Relaxed surfaces of N3Mo2Ti2 (Cmmm)

Miller indices refer to the conventional cell with roughly a = 5.9 Å, b = 8.4 Å, c = 3.0 Å. A slab's termination, or an adsorbate's site, needn't be the most stable one. Unless it was free, the lattice is the bulk crystal's, which may come from another functional.

A (201) slab (8 Mo, 12 N and 8 Ti atoms), relaxed in RPBE:
28
Lattice="5.995 0 0 0.0313 5.9949 0 0 0 21.2395" pbc="T T F"
N 4.51 1.524 7.318
N 1.548 4.502 7.318
N 1.531 1.523 7.385
Mo 0.003 0.003 7.518
Ti 2.957 0.063 7.528
Ti 0.078 2.957 7.528
Mo 3.038 3.022 7.569
N 6.008 2.998 9.536
Mo 4.431 4.408 9.474
N 3.03 5.992 9.536
N 6.019 5.987 9.518
Ti 4.479 1.518 9.59
Mo 1.569 1.56 9.562
Ti 1.541 4.471 9.59
Ti 2.988 0.035 11.65
Ti 0.05 2.988 11.65
N 4.517 1.507 11.703
Mo 2.961 2.945 11.678
N 1.531 4.509 11.703
N 4.537 4.513 11.722
Mo 0.098 0.098 11.765
Mo 1.491 1.483 13.671
Ti 4.451 1.549 13.711
Ti 1.572 4.443 13.711
Mo 4.527 4.503 13.721
N 2.981 0.004 13.922
N 0.019 2.981 13.922
N 2.998 2.983 13.855

A (201) slab with N added as an adsorbate (8 Mo, 13 N and 8 Ti atoms), relaxed in RPBE with the first 14 atoms held:
29
Lattice="5.995 0 0 0.0313 5.9949 0 0 0 21.2395" pbc="T T F"
N 1.531 1.523 6.135
N 4.51 1.524 6.068
N 1.548 4.502 6.068
Mo 0.003 0.003 6.268
Ti 2.957 0.063 6.278
Ti 0.078 2.957 6.278
Mo 3.038 3.022 6.319
Mo 4.431 4.408 8.224
Ti 4.479 1.518 8.34
Mo 1.569 1.56 8.312
N 6.008 2.998 8.286
Ti 1.541 4.471 8.34
N 3.03 5.992 8.286
N 6.019 5.987 8.268
Ti 2.964 0.066 10.399
N 4.517 1.513 10.445
Ti 0.081 2.964 10.399
Mo 2.968 2.952 10.437
N 1.537 4.508 10.445
Mo 0.104 0.103 10.505
N 4.497 4.474 10.454
Ti 4.529 1.51 12.444
Ti 1.532 4.519 12.444
Mo 1.527 1.516 12.476
Mo 4.569 4.55 12.46
N 0.05 3.015 12.648
N 0.043 0.043 12.74
N 3.014 0.035 12.65
N 3.03 3.014 12.7
